Relaxed surfaces of Pd2B (Pnnm)

Miller indices refer to the conventional cell with roughly a = 4.7 Å, b = 5.1 Å, c = 3.1 Å. A slab's termination, or an adsorbate's site, needn't be the most stable one. Unless it was free, the lattice is the bulk crystal's, which may come from another functional.

A (110) slab with OH added as an adsorbate (B12HOPd24), relaxed in RPBE with the first 24 atoms held:
38
Lattice="6.3579 0 0 0 7.0729 0 0 0 24.155" pbc="T T F"
Pd 0 6.612 5.989
Pd 3.179 6.612 5.989
Pd 1.589 1.877 7.011
Pd 4.768 1.877 7.011
B 0 3.252 7.272
B 3.179 3.252 7.272
B 1.589 6.783 7.305
B 4.768 6.783 7.305
Pd 1.589 4.612 7.558
Pd 4.768 4.612 7.558
Pd 0 7.016 8.747
Pd 3.179 7.016 8.747
Pd 0 2.825 9.413
Pd 3.179 2.825 9.413
Pd 1.589 5.173 10.486
Pd 4.768 5.173 10.486
B 1.589 3.035 10.827
B 4.768 3.035 10.827
B 0 6.571 10.827
B 3.179 6.571 10.827
Pd 1.589 0.896 11.169
Pd 4.768 0.896 11.169
Pd 0 3.245 12.242
Pd 3.179 3.245 12.242
Pd 0.003 6.149 12.903
Pd 3.178 6.135 12.906
Pd 1.549 1.495 14.118
Pd 4.803 1.493 14.109
B 3.179 2.846 14.347
B 1.594 6.392 14.332
B 4.767 6.393 14.329
Pd 1.574 4.218 14.598
Pd 4.795 4.218 14.58
B 0.01 2.69 15.245
Pd 3.184 6.537 15.652
Pd 6.357 6.55 15.652
O 0.032 2.523 16.629
H 5.546 2.785 17.038
